Relaxed surfaces of Mg4S9Cd4Hg (P3m1)

Miller indices refer to the conventional cell with roughly a = 4.1 Å, c = 30.1 Å. A slab's termination, or an adsorbate's site, needn't be the most stable one. Unless it was free, the lattice is the bulk crystal's, which may come from another functional.

A (11-20) slab (20 Cd, 5 Hg, 20 Mg and 45 S atoms), relaxed in r2SCAN:
90
Lattice="7.0884 0 0 0 30.1073 0 0 0 22.565" pbc="T T F"
S 2.323 15.611 6.947
S 4.727 18.983 6.863
S 0 22.497 6.94
S 7.043 12.149 6.991
S 2.363 25.865 6.975
S 4.733 8.906 7.244
S 4.77 29.298 7.21
S 0.044 2.391 7.254
S 2.381 5.657 7.253
Cd 2.083 13.236 7.538
Cd 4.492 16.612 7.525
Hg 6.83 20.128 7.511
Mg 6.857 9.87 7.623
Cd 2.176 23.482 7.564
Cd 4.503 26.896 7.59
Mg 6.919 0.079 7.659
Mg 2.162 3.349 7.672
Mg 4.507 6.601 7.667
Hg 3.674 19.723 9.031
Cd 5.961 12.977 9.11
Cd 1.261 16.397 9.098
Cd 6.024 23.216 9.123
Cd 1.319 26.639 9.146
Mg 5.986 3.164 9.246
Mg 1.229 6.444 9.236
Mg 3.571 9.689 9.219
S 3.564 12.139 9.221
S 5.96 15.528 9.21
S 1.228 18.944 9.176
S 3.645 22.331 9.198
S 6.021 25.767 9.217
Mg 3.645 30.012 9.239
S 3.644 2.362 9.304
S 5.984 5.621 9.307
S 1.224 8.905 9.29
S 1.311 29.196 9.287
S 0.088 2.355 11.282
Mg 2.431 3.178 11.282
S 2.413 5.646 11.282
Mg 4.765 6.442 11.282
S 4.742 8.91 11.282
Mg 0.01 9.69 11.282
S 7.077 12.146 11.282
Cd 2.381 13.036 11.282
S 2.367 15.585 11.282
Cd 4.78 16.41 11.282
S 4.737 18.962 11.282
Hg 0.076 19.829 11.282
S 0.068 22.405 11.282
Cd 2.489 23.2 11.282
S 2.461 25.769 11.282
Cd 4.848 26.67 11.282
S 4.838 29.233 11.282
Mg 0.109 29.99 11.282
S 3.644 2.362 13.261
Mg 5.986 3.164 13.319
S 5.984 5.621 13.258
Mg 1.229 6.444 13.329
S 1.224 8.905 13.275
Mg 3.571 9.689 13.345
S 3.564 12.139 13.344
S 6.021 25.767 13.348
S 1.311 29.196 13.278
Mg 3.645 30.012 13.326
S 5.96 15.528 13.355
S 1.228 18.944 13.389
S 3.645 22.331 13.367
Cd 6.024 23.216 13.442
Cd 1.319 26.639 13.419
Cd 5.961 12.977 13.455
Cd 1.261 16.397 13.467
Hg 3.674 19.723 13.534
Mg 6.919 0.079 14.906
Mg 2.162 3.349 14.893
Mg 4.507 6.601 14.898
Mg 6.857 9.87 14.942
Cd 2.083 13.236 15.027
Cd 4.492 16.612 15.04
Cd 2.176 23.482 15.001
Cd 4.503 26.896 14.975
Hg 6.83 20.128 15.054
S 0.044 2.391 15.311
S 2.381 5.657 15.312
S 4.733 8.906 15.321
S 4.77 29.298 15.355
S 7.043 12.149 15.574
S 2.323 15.611 15.618
S 0 22.497 15.625
S 2.363 25.865 15.59
S 4.727 18.983 15.702

A (0 1 -1 12) slab (20 Cd, 5 Hg, 20 Mg and 45 S atoms), relaxed in r2SCAN with the first 18 atoms held:
90
Lattice="4.0925 0 0 0 52.1084 0 0 0 23.0105" pbc="T T F"
Cd 2.046 20.309 11.316
S 0 24.673 11.286
S 0 12.981 11.444
Cd 2.046 14.459 11.401
S 0 18.822 11.373
Mg 2.046 26.069 11.358
S 0 30.379 11.404
Hg 2.046 8.615 11.478
Mg 2.046 31.787 11.46
S 0 36.096 11.508
S 0 1.26 11.645
Cd 2.046 2.742 11.595
S 0 7.102 11.57
Mg 2.046 37.503 11.564
S 0 41.812 11.611
Mg 2.046 43.216 11.673
S 0 47.522 11.725
Cd 2.046 49.008 11.669
S 0 6.996 7.118
S 0 12.837 7.103
S 0 18.965 7.184
S 0 1.087 7.278
S 0 24.688 7.306
S 0 30.408 7.403
S 0 47.382 7.356
S 0 36.125 7.501
S 0 41.556 7.458
Cd 2.046 8.208 7.748
Cd 2.046 14.064 7.678
Mg 2.046 20.062 7.67
Mg 2.046 25.807 7.735
Mg 2.046 31.525 7.837
Hg 2.046 2.314 7.92
Mg 2.046 37.244 7.926
Cd 2.046 48.602 7.934
Cd 2.046 42.79 7.994
Cd 0 17.448 9.183
Hg 0 5.773 9.314
Cd 0 11.578 9.291
S 2.046 15.939 9.309
S 2.046 21.86 9.275
Mg 0 23.243 9.25
Mg 0 28.963 9.349
S 2.046 10.073 9.38
S 2.046 27.567 9.392
S 2.046 4.213 9.53
S 2.046 33.285 9.498
Mg 0 34.684 9.45
Cd 0 46.133 9.549
Cd 0 51.962 9.489
S 2.046 38.979 9.615
Mg 0 40.355 9.578
S 2.046 50.456 9.593
S 2.046 44.626 9.678
S 2.046 27.565 13.31
S 2.046 15.994 13.433
S 2.046 21.801 13.384
Mg 0 28.951 13.432
Cd 0 23.31 13.478
S 2.046 33.228 13.456
Mg 0 34.628 13.52
S 2.046 10.148 13.551
Cd 0 17.497 13.588
S 2.046 38.942 13.565
Mg 0 40.339 13.628
S 2.046 4.236 13.661
Hg 0 11.687 13.731
S 2.046 44.66 13.662
Mg 0 46.052 13.734
Cd 0 5.735 13.765
S 2.046 50.447 13.775
Cd 0 51.954 13.818
Cd 2.046 20.013 15.108
Cd 2.046 25.795 15.065
Mg 2.046 31.43 15.071
Cd 2.046 8.31 15.221
Hg 2.046 14.206 15.154
Mg 2.046 37.121 15.157
Cd 2.046 2.402 15.339
Mg 2.046 42.841 15.258
Mg 2.046 48.582 15.305
S 0 30.294 15.447
S 0 35.987 15.533
S 0 41.709 15.633
S 0 18.806 15.732
S 0 24.58 15.664
S 0 47.456 15.705
S 0 7.117 15.868
S 0 13.011 15.882
S 0 1.197 15.954

A (11-21) slab (20 Cd, 5 Hg, 20 Mg and 45 S atoms), relaxed in r2SCAN with the first 34 atoms held:
90
Lattice="7.0884 0 0 3.5442 30.1768 0 0 0 24.4147" pbc="T T F"
S 4.726 8.584 10.352
Mg 7.088 9.343 10.403
S 7.088 11.783 10.569
Cd 2.363 12.685 10.631
S 2.363 15.218 10.803
Cd 4.726 16.113 10.864
S 4.726 18.646 11.036
Hg 7.088 19.594 11.1
S 7.088 22.138 11.273
Cd 9.451 23.025 11.333
S 9.451 25.563 11.506
Cd 4.726 26.467 11.567
S 4.726 29.007 11.74
Mg 7.088 29.753 11.791
S 3.544 2.023 11.957
Mg 5.907 2.789 12.009
S 5.907 5.234 12.175
Mg 1.181 6 12.227
S 1.181 8.445 12.393
Mg 3.544 9.204 12.445
S 3.544 11.644 12.611
Cd 5.907 12.546 12.672
S 5.907 15.079 12.844
Cd 8.27 15.974 12.905
S 8.27 18.508 13.077
Hg 3.544 19.455 13.142
S 3.544 22 13.315
Cd 5.907 22.887 13.375
S 5.907 25.424 13.547
Cd 8.27 26.328 13.609
S 8.27 28.869 13.781
Mg 3.544 29.614 13.832
S 7.088 1.884 13.998
Mg 2.363 2.65 14.05
S 7.139 22.127 6.991
S 9.399 25.905 7.218
Cd 9.015 23.486 7.482
S 4.686 29.228 7.685
S 3.503 2.26 7.919
Cd 4.472 26.788 7.946
S 5.873 5.498 8.131
Mg 6.824 30.101 8.175
Mg 5.629 3.17 8.391
S 1.137 8.739 8.356
S 3.419 12.026 8.419
Mg 0.912 6.409 8.599
S 5.768 15.446 8.646
Mg 3.25 9.695 8.797
S 8.092 18.838 8.837
Cd 5.569 13.031 9.014
Cd 6.057 22.94 8.977
Cd 7.929 16.431 9.24
S 3.577 22.346 9.209
Hg 3.067 19.959 9.404
Cd 8.269 26.486 9.381
S 5.929 25.533 9.516
Mg 3.533 29.836 9.72
S 8.287 29.036 9.77
S 7.104 2.105 9.979
Mg 2.358 2.901 9.952
S 2.383 5.341 10.189
Mg 4.725 6.137 10.163
S 2.398 5.102 14.16
Mg 4.74 5.892 14.274
S 4.763 8.353 14.392
Mg 7.115 9.111 14.502
S 7.115 11.567 14.682
Cd 2.423 12.408 14.817
S 2.326 14.991 14.968
Cd 4.77 15.727 15.009
Cd 9.136 23.1 14.996
S 4.975 18.324 15.056
Hg 7.366 19.706 15.124
Cd 4.392 26.423 15.25
Mg 6.792 29.698 15.484
S 6.967 22.045 15.578
Mg 5.607 2.747 15.685
S 9.309 25.407 15.763
S 4.642 28.78 15.836
Mg 0.924 5.95 15.869
S 3.474 1.799 16.033
Mg 3.297 9.194 16.114
S 5.87 5.025 16.233
S 1.171 8.225 16.441
Cd 5.615 12.511 16.423
Hg 3.143 18.422 16.486
Cd 7.827 15.966 16.657
S 3.469 11.434 16.894
S 5.722 14.861 17.186
S 8.122 18.33 17.43

A (11-22) slab (24 Cd, 6 Hg, 24 Mg and 54 S atoms), relaxed in r2SCAN with the first 48 atoms held:
108
Lattice="7.0884 0 0 0 30.3842 0 0 0 28.2297" pbc="T T F"
S 1.181 7.974 11.443
Mg 3.544 8.728 11.545
S 2.363 25.113 11.707
Cd 4.726 26.011 11.83
S 3.544 11.151 11.875
Cd 5.907 12.047 11.997
S 4.726 28.534 12.173
S 5.907 14.563 12.339
Mg 0 29.274 12.273
Cd 1.181 15.452 12.459
S 0 1.32 12.604
Mg 2.363 2.081 12.707
S 1.181 17.968 12.801
Hg 3.544 18.909 12.929
S 2.363 4.509 13.037
Mg 4.726 5.27 13.14
S 3.544 21.436 13.273
Cd 5.907 22.317 13.393
S 4.726 7.699 13.471
Mg 0 8.452 13.573
S 5.907 24.837 13.735
S 0 10.875 13.902
Cd 1.181 25.735 13.857
Cd 2.363 11.772 14.024
S 1.181 28.258 14.2
Mg 3.544 28.999 14.301
S 2.363 14.287 14.366
Cd 4.726 15.176 14.487
S 3.544 1.045 14.631
Mg 5.907 1.805 14.734
S 4.726 17.692 14.829
Hg 0 18.633 14.957
S 5.907 4.234 15.065
Mg 1.181 4.994 15.168
S 0 21.16 15.3
Cd 2.363 22.041 15.42
S 1.181 7.423 15.498
Mg 3.544 8.177 15.601
S 2.363 24.561 15.763
S 3.544 10.6 15.93
Cd 4.726 25.459 15.885
Cd 5.907 11.496 16.052
S 4.726 27.983 16.228
Mg 0 28.723 16.328
S 5.907 14.012 16.394
Cd 1.181 14.9 16.515
S 0 0.769 16.659
Mg 2.363 1.53 16.762
S 7.033 22.344 6.879
S 2.3 25.703 7.45
Cd 2.032 23.203 7.704
S 4.68 29.049 8.142
Cd 4.433 26.586 8.222
S 7.051 1.829 8.593
Mg 6.826 29.855 8.686
Cd 5.79 22.753 8.913
S 2.333 5.042 9.023
Mg 2.091 2.694 9.117
S 3.514 21.794 9.126
Mg 4.462 5.913 9.549
S 4.684 8.259 9.469
Cd 1.191 26.163 9.63
S 5.918 25.27 9.727
S 6.967 11.539 9.752
Mg 6.798 9.184 9.96
S 2.232 14.941 10.205
S 1.198 28.7 10.216
Mg 3.53 29.491 10.211
Cd 2.029 12.507 10.399
S 3.561 1.54 10.643
S 4.582 18.311 10.637
Mg 5.903 2.321 10.658
Cd 4.396 15.882 10.847
S 5.93 4.748 11.074
Mg 1.183 5.538 11.087
Hg 6.61 19.487 11.215
S 0.021 21.846 11.213
Cd 2.506 22.608 11.192
Hg 3.671 18.879 16.677
S 1.305 17.438 16.944
S 2.392 3.971 17.038
Cd 5.591 22.14 17.046
Mg 4.736 4.74 17.193
S 4.749 7.193 17.494
Cd 0.836 25.437 17.52
Mg 0.014 7.929 17.638
S 3.399 21.062 17.6
S 0.007 10.375 18.002
S 5.756 24.385 17.984
Mg 3.237 28.692 17.971
Cd 2.423 11.15 18.165
S 1.09 27.748 18.275
Mg 5.597 1.505 18.391
S 2.375 13.725 18.492
Cd 4.811 14.522 18.602
S 3.464 0.541 18.687
Mg 0.905 4.681 18.794
S 4.895 17.141 18.784
S 5.851 3.743 19.1
Hg 0.319 17.313 19.189
Mg 3.274 7.876 19.269
S 1.139 6.915 19.525
Cd 5.562 11.139 19.792
S 3.417 10.062 20.215
Cd 0.863 14.263 20.371
Hg 3.252 16.944 20.423
S 5.7 13.444 20.73
S 1.178 16.588 21.474
